Relaxed structures: BaSi3 on amorphous HfO2

The learned potential PET-MAD made the oxide and the electrode by melting and quenching. DFT then relaxed the atoms toward forces of 0.1 eV/Å.

A periodic stack of oxide and electrode (Ba12Hf42O84Si34), relaxed in r2SCAN:
172
Lattice="10.5 0 0 0 10.5 0 0 0 25.8189" pbc="T T T"
O 6.747 0.882 0.037
Hf 2.598 1.798 0.108
O 3.624 3.597 0.162
O 1.415 5.754 0.268
O 8.203 3.266 0.501
Hf 5.662 6.819 0.635
Hf 5.273 10.195 0.631
Hf 6.149 2.731 0.668
O 1.198 8.343 0.703
O 4.088 8.494 0.905
O 6.736 8.649 0.975
O 3.829 6.074 1.117
O 9.646 5.235 1.175
O 9.285 8.096 1.176
O 1.858 0.445 1.393
O 4.479 1.538 1.415
Hf 10.116 3.28 1.366
Hf 10.463 9.873 1.566
O 7.22 6.076 1.789
Hf 0.304 6.765 1.843
O 1.716 3.014 1.868
Hf 3.378 4.358 2.149
O 5.364 3.972 2.232
O 10.134 1.47 2.287
O 6.934 2.121 2.635
Hf 7.741 8.045 2.741
O 8.584 9.978 2.701
O 5.417 10.12 2.7
O 2.148 7.547 2.913
Hf 3.909 8.717 3.076
Hf 1.813 1.356 3.304
Hf 7.036 4.38 3.332
O 0.981 5.273 3.295
O 5.551 7.582 3.315
O 9.001 3.527 3.504
O 9.47 7.142 3.504
Hf 8.528 1.23 3.629
O 0.725 9.99 3.57
Hf 5.167 1.463 3.713
O 3.423 2.735 3.705
O 3.721 5.316 3.897
O 3.351 0.057 3.955
O 7.251 5.92 4.531
Hf 2.266 6.528 4.627
O 6.849 0.806 4.822
O 0.767 2.255 4.764
O 5.897 3.493 4.769
Hf 0.219 4.134 4.786
O 7.602 8.464 4.764
O 3.611 8.068 5.123
O 9.275 0.44 5.399
Hf 0.275 9.481 5.444
Hf 3.992 3.87 5.532
Hf 5.816 7.243 5.457
Hf 8.934 6.927 5.575
O 0.651 7.447 5.563
O 1.96 4.742 5.733
O 4.339 1.581 5.774
O 9.485 5.019 6.035
O 4.782 5.695 6.209
O 5.635 9.23 6.229
Hf 7.565 10.02 6.234
Hf 3.835 10.205 6.204
O 1.758 10.278 6.349
O 9.245 8.753 6.725
O 7.348 6.868 6.863
Ba 7.005 4.275 7.359
Ba 0.979 1.48 8.152
Ba 3.035 6.61 8.2
Si 3.808 3.429 8.359
Si 7.283 0.885 8.77
Si 4.892 1.425 8.945
Si 3.772 9.791 8.903
Ba 8.811 7.66 9.294
Si 5.484 8.312 9.762
Si 8.657 2.659 9.91
Si 4.877 4.483 10.375
Si 1.839 9.602 10.357
Si 7.046 9.909 10.627
Si 7.299 4.637 10.678
Si 4.532 2.146 11.152
Si 1.868 7.328 11.183
Si 4.267 6.946 11.399
Ba 1.224 4.009 11.495
Si 2.88 0.588 12.022
Si 6.318 1.018 12.223
Si 7.888 2.88 12.214
Ba 9.795 0.072 12.387
Si 5.353 8.017 13.487
Si 7.78 8.253 13.48
Si 4.642 10.3 13.473
Si 9.2 4.325 13.656
Ba 5.266 4.16 13.785
Si 2.102 1.485 14.159
Ba 0.78 6.994 14.354
Si 7.969 6.13 14.525
Si 2.112 3.654 15.149
Si 0.524 0.193 15.523
Si 4.01 0.945 15.476
Si 4.655 6.928 15.517
Si 2.565 9.547 15.585
Si 8.809 9.569 15.568
Si 10.365 4.145 15.709
Si 6.558 5.911 16.4
Si 8.703 7.257 16.488
Si 0.86 2.288 16.745
Si 2.968 7.72 16.916
Ba 5.934 9.199 17.232
Ba 7.98 2.701 17.358
Si 10.156 5.666 17.534
Ba 3.457 4.704 17.895
Ba 0.389 9.028 18.411
O 2.123 0.582 19.113
O 6.699 4.26 19.077
Hf 7.914 6.027 19.262
O 6.777 7.69 19.333
Hf 0.888 2.079 19.547
O 5.149 10.097 19.632
O 9.487 1.636 19.777
O 1.549 3.948 19.771
O 4.242 2.839 20.267
O 9.424 7.125 20.262
Hf 3.672 0.682 20.369
Hf 0.519 5.773 20.394
O 9.304 4.647 20.478
O 8.533 9.634 20.571
Hf 5.974 3.848 20.828
Hf 6.428 8.966 20.783
O 2.711 5.852 20.889
O 7.017 5.591 21.276
O 2.004 1.879 21.371
O 2.86 9.529 21.42
Hf 8.573 0.978 21.463
O 7.402 2.794 21.622
Hf 2.726 3.81 21.567
O 0.931 7.598 21.555
O 6.644 0.329 21.713
O 5.002 7.732 21.811
Hf 9.62 8.509 21.966
Hf 2.911 7.5 22.096
O 0.728 4.636 22.22
O 4.653 4.597 22.282
O 7.584 8.039 22.348
O 10.302 10.479 22.341
O 4.345 0.959 22.41
Hf 8.789 4.268 22.356
O 9.565 2.488 22.809
Hf 6.352 6.662 22.994
Hf 2.82 10.489 23.231
Hf 6.047 0.779 23.634
O 7.212 4.848 23.612
O 8.136 0.398 23.678
O 2.699 3.508 23.653
O 2.332 6.245 23.752
O 2.87 8.64 23.925
O 9.551 8.384 23.956
Hf 10.061 1.088 24.114
O 9.61 5.097 24.158
Hf 4.583 4.355 24.308
Hf 1.096 4.718 24.259
O 1.511 0.817 24.437
O 5.678 2.675 24.383
O 6.034 9.425 24.433
O 4.809 6.499 24.497
O 3.98 0.538 24.944
O 7.317 7.051 24.948
Hf 8.082 9.092 25.05
O 0.46 2.874 25.376
Hf 8.104 5.237 25.545
Hf 2.666 7.335 25.558
O 9.518 0.054 25.784
O 6.065 4.766 25.81

A periodic stack of oxide and electrode (Ba12Hf42O84Si34), relaxed in r2SCAN:
172
Lattice="10.5 0 0 0 10.5 0 0 0 26.5924" pbc="T T T"
Hf 0.992 0.942 0.199
O 8.996 4.822 0.167
O 5.268 4.105 0.297
O 9.225 7.822 0.4
O 3.052 7.997 0.448
O 9.378 0.751 0.494
O 6.734 6.087 0.57
Hf 4.556 6.25 0.609
O 7.326 9.796 0.577
Hf 0.949 7.746 0.808
Hf 7.272 7.927 1.2
Hf 7.462 4.216 1.353
O 2.377 0.037 1.492
O 4.871 1.314 1.51
Hf 3.789 3.132 1.483
O 1.746 3.877 1.664
Hf 4.137 9.636 1.739
O 7.247 2.132 1.76
O 5.32 7.896 1.791
O 0.561 1.345 2.226
O 4.023 5.18 2.219
O 0.672 6.388 2.384
O 0.117 8.851 2.425
Hf 9.067 1.454 2.599
O 9.155 3.639 2.633
O 8.014 7.532 2.959
O 2.855 8.606 3.1
O 7.551 0.12 3.241
Hf 0.773 4.514 3.317
O 6.888 5.151 3.282
Hf 1.285 10.233 3.299
Hf 5.952 1.63 3.375
O 4.823 10.381 3.531
O 3.542 2.672 3.582
Hf 9.955 7.471 3.843
Hf 4.643 4.46 4.037
O 2.358 5.261 4.349
O 10.013 0.249 4.365
O 9.75 5.514 4.407
O 8.374 2.138 4.487
Hf 2.808 7.251 4.513
O 0.756 2.905 4.61
Hf 6.797 7.024 4.588
Hf 8.166 4.181 4.7
O 4.809 6.443 4.694
O 2.493 0.292 4.825
O 6.135 3.264 4.888
O 0.999 8.015 4.986
Hf 7.941 10.088 5.16
O 8.646 8.182 5.261
O 6.206 8.8 5.394
Hf 2.503 2.25 5.473
Hf 4.505 9.999 5.468
O 6.211 0.81 5.594
O 7.315 5.703 5.929
Hf 9.895 1.878 5.983
O 3.886 3.705 6.061
O 3.494 8.347 6.051
O 9.059 3.597 6.49
O 3.936 1.083 6.683
Hf 5.39 2.461 6.667
O 8.818 0.374 6.817
O 1.158 1.685 6.873
Ba 1.54 9.607 7.399
Ba 4.589 6.123 7.785
Ba 8.838 5.408 8.235
Si 5.965 3.124 9.073
Ba 7.481 0.044 9.174
Si 1.377 6.224 9.557
Si 4.492 8.808 9.566
Si 6.373 4.824 10.497
Si 0.825 8.376 10.524
Si 1.602 0.09 10.652
Si 3.954 0.306 10.657
Si 3.048 7.351 10.79
Si 10.148 1.281 11.122
Ba 3.046 3.407 11.091
Si 9.112 8.375 11.291
Si 0.786 5.444 11.895
Si 7.973 4.488 12.244
Ba 6.012 7.722 12.289
Si 8.48 10.479 12.309
Si 10.137 3.283 12.38
Si 9.321 6.447 12.665
Si 2.709 6.405 13.042
Ba 5.848 1.64 13.359
Ba 1.158 9.497 13.913
Si 4.114 4.761 14.232
Si 6.546 4.851 14.162
Si 0.441 2.882 14.58
Si 8.279 10.405 14.72
Si 2.834 2.661 14.806
Si 9.546 6.846 14.971
Si 7.114 6.907 15.405
Si 6.307 9.156 15.389
Si 9.956 4.662 15.835
Si 10.033 1.068 15.999
Si 7.684 3.899 16.039
Si 7.767 1.571 16.455
Si 4.259 5.523 16.483
Si 2.768 3.761 16.923
Si 6.495 5.622 17.374
Si 1.168 0.124 17.475
Ba 8.87 8.633 17.575
Ba 4.638 1.316 17.791
Si 0.808 4.58 17.828
Ba 3.953 8.198 18.026
Si 1.451 2.252 18.421
Ba 8.649 3.422 19.148
O 1.939 7.884 19.468
O 9.183 9.658 19.85
O 3.353 0.205 20.029
O 3.672 5.838 19.963
O 4.62 2.705 20.164
Hf 1.71 6.011 20.273
Hf 0.846 9.284 20.341
O 5.106 8.126 20.615
Hf 2.826 2.156 20.797
O 1.812 3.917 20.782
Hf 5.401 6.094 20.781
O 0.044 7.416 20.93
O 6.144 0.214 21.044
O 6.59 4.309 21.051
O 8.042 1.885 21.177
O 9.646 4.573 21.293
Hf 8.227 10.408 21.352
Hf 5.997 2.245 21.548
Hf 4.356 9.764 21.511
O 7.427 6.548 22.032
O 2.174 9.511 21.985
O 10.136 9.757 22.153
O 1.831 5.831 22.36
Hf 9.251 7.608 22.426
O 4.253 1.388 22.464
Hf 0.713 4.017 22.528
Hf 8.051 4.558 22.547
O 7.633 8.905 22.599
O 1.783 2.206 22.69
O 4.753 6.26 22.679
O 6.793 2.993 23.292
O 9.481 3.269 23.521
O 4.91 9.038 23.453
O 9.499 5.919 23.552
Hf 6.278 7.487 23.613
Hf 1.028 9.561 23.733
O 4.113 3.993 23.951
Hf 3.058 5.882 24
Hf 3.215 2.112 24.249
O 2.256 7.868 24.247
O 9.908 8.335 24.263
O 1.606 4.296 24.366
O 7.108 5.401 24.396
O 2.606 0.099 24.686
O 10.34 0.548 24.659
O 7.71 0.517 24.939
Hf 5.875 3.805 24.906
Hf 9.049 2.119 25.036
Hf 3.767 8.899 25.143
O 5.077 1.856 25.155
O 4.774 7.014 25.156
O 7.498 7.925 25.202
Hf 8.907 6.336 25.483
Hf 8.988 9.602 25.764
O 7.4 2.884 26.037
O 0.494 6.299 26.058
O 0.086 2.735 26.153
O 3.006 5.388 26.155
O 2.607 2.389 26.285
O 0.667 9.432 26.285
Hf 1.181 4.407 26.35
O 4.891 9.929 26.428
Hf 6.353 0.988 26.511

A periodic stack of oxide and electrode (Ba12Hf42O84Si34), relaxed in r2SCAN:
172
Lattice="10.5 0 0 0 10.5 0 0 0 27.2052" pbc="T T T"
Hf 2.85 4.517 0.208
Hf 5.578 1.605 0.268
Hf 8.101 9.309 0.289
O 1.749 0.43 0.381
Hf 7.888 4.276 0.387
Hf 5.327 6.593 0.572
O 9.704 8.082 0.657
O 4.263 0.028 0.944
O 6.834 0.266 1.222
O 1.689 2.994 1.154
O 6.681 8.195 1.247
O 1.661 8.235 1.322
O 1.278 5.543 1.377
O 6.903 2.795 1.54
O 4.326 2.511 1.726
O 6.662 5.327 1.705
O 9.846 2.341 1.87
O 9.171 4.966 1.859
O 4.013 5.202 1.871
O 4.236 7.985 1.853
O 9.036 10.148 2.041
Hf 2.702 1.113 2.129
Hf 8.153 1.37 2.547
Hf 2.696 6.764 2.468
Hf 5.534 9.555 2.49
Hf 0.387 4.074 2.569
Hf 10.431 8.733 2.573
O 1.165 10.401 2.907
Hf 5.429 3.888 2.956
Hf 7.915 5.66 3.46
O 8.841 7.488 3.456
O 3.818 10.351 3.459
O 6.514 0.665 3.571
O 0.958 7.252 3.55
O 1.762 2.215 3.713
O 5.723 5.772 3.833
O 1.929 4.923 3.889
O 7.334 3.666 3.997
O 9.714 4.574 4.335
O 5.796 8.819 4.421
O 9.014 1.354 4.458
O 4.393 3.27 4.574
O 3.331 7.341 4.623
O 10.039 9.439 4.595
Hf 0.621 0.642 4.71
Hf 2.415 3.386 5.349
Hf 1.608 6.473 5.314
Hf 6.865 0.183 5.449
Hf 3.858 9.467 5.388
Hf 8.87 3.146 5.523
O 7.604 6.472 5.454
Hf 9.008 7.969 5.489
Hf 5.577 6.73 5.573
O 2.062 10.287 5.796
O 0.434 2.459 5.918
O 7.118 2.055 6.123
O 5.082 0.343 6.249
O 0.114 7.255 6.433
O 7.861 9.271 6.449
O 2.079 5.008 6.531
O 5.219 5.017 6.513
Hf 5.341 3.013 6.584
O 4.606 8.092 6.76
O 3.39 2.644 6.924
Si 8.228 4.033 8.234
Ba 1.216 1.947 8.488
Ba 4.028 5.446 8.798
Ba 6.141 9.329 8.786
Si 6.188 2.919 9.197
Ba 0.213 7.349 9.154
Si 7.654 6.097 9.484
Si 8.334 2.093 9.774
Si 9.426 10.483 9.872
Si 3.306 8.059 10.642
Si 1.999 3.855 11.048
Si 6.536 4.591 10.966
Si 5.402 8.431 11.793
Si 8.259 3.131 11.916
Si 2.486 6.144 11.867
Si 10.021 0.644 12.082
Si 5.798 0.322 12.278
Si 0.119 3.038 12.342
Si 4.663 5.29 12.463
Ba 8.616 8.17 12.528
Ba 2.586 10.34 12.706
Si 7.851 1.159 13.147
Si 3.25 3.44 13.07
Si 0.928 6.288 13.732
Si 5.442 7.18 13.811
Si 4.785 2.04 14.229
Si 1.163 3.918 14.338
Si 9.135 5.275 14.558
Si 5.265 10.229 14.564
Si 7.359 6.755 15.202
Si 1.635 8.047 15.233
Ba 10.445 0.668 15.405
Si 4.055 8.387 15.488
Si 7.101 0.975 15.551
Ba 3.816 5.2 15.705
Si 8.688 8.583 15.974
Si 6.027 2.988 16.081
Si 1.04 3.538 16.696
Si 7.372 4.902 16.695
Si 9.948 5.335 16.826
Si 0.117 7.739 17.15
Si 7.927 10.331 17.37
Ba 4.327 0.514 17.652
Ba 7.728 7.367 18.942
Ba 8.494 2.572 19.038
Ba 2.024 5.714 18.96
O 1.914 0.511 19.493
O 2.601 8.09 19.966
Hf 0.972 9.37 20.133
O 4.574 0.147 20.575
O 3.258 3.207 20.633
O 9.847 8.084 20.818
O 5.759 7.805 20.92
O 7.378 10.363 21.001
Hf 2.864 1.306 21.096
O 6.761 2.651 21.151
Hf 4.019 8.759 21.173
O 7.591 5.356 21.346
O 10.247 0.083 21.375
O 1.216 5.406 21.463
O 9.494 2.803 21.573
O 2.209 9.802 21.803
Hf 6.026 1.023 21.976
O 4.253 5.639 21.991
Hf 8.644 9.448 22.115
Hf 2.784 4.321 22.207
Hf 10.226 6.557 22.2
Hf 6.072 6.347 22.257
Hf 7.938 3.679 22.499
O 1.774 2.358 22.59
O 4.092 1.165 22.861
Hf 10.405 1.539 22.855
O 8.408 7.561 22.947
O 0.824 7.722 23.25
O 4.004 8.605 23.199
O 9.426 5.173 23.493
O 6.676 10.196 23.48
O 9.122 0.134 23.679
O 6.622 2.318 23.659
O 6.74 4.937 23.833
O 3.732 3.635 23.929
Hf 2.116 9.092 23.92
O 6.057 7.32 24.044
O 1.32 0.379 24.098
O 9.224 2.667 24.187
Hf 2.934 1.682 24.535
Hf 7.944 6.698 24.832
Hf 5.463 9.119 24.776
Hf 7.782 1.097 24.898
Hf 5.447 3.851 25.017
Hf 10.48 4.316 25.081
O 3.561 10.141 25.256
O 1.26 2.582 25.549
O 7.711 8.495 25.669
O 9.722 6.178 25.824
O 1.727 8.286 25.823
O 6.261 0.233 25.968
O 4.238 2.305 26.028
O 1.599 5.231 25.989
O 6.855 2.872 26.224
O 7.066 5.735 26.443
O 4.786 8.092 26.425
O 4.619 4.992 26.481
O 9.071 0.666 26.565
O 9.621 3.561 26.731
Hf 0.766 6.931 26.98
Hf 0.245 1.769 27.182
Hf 3.118 9.04 27.191
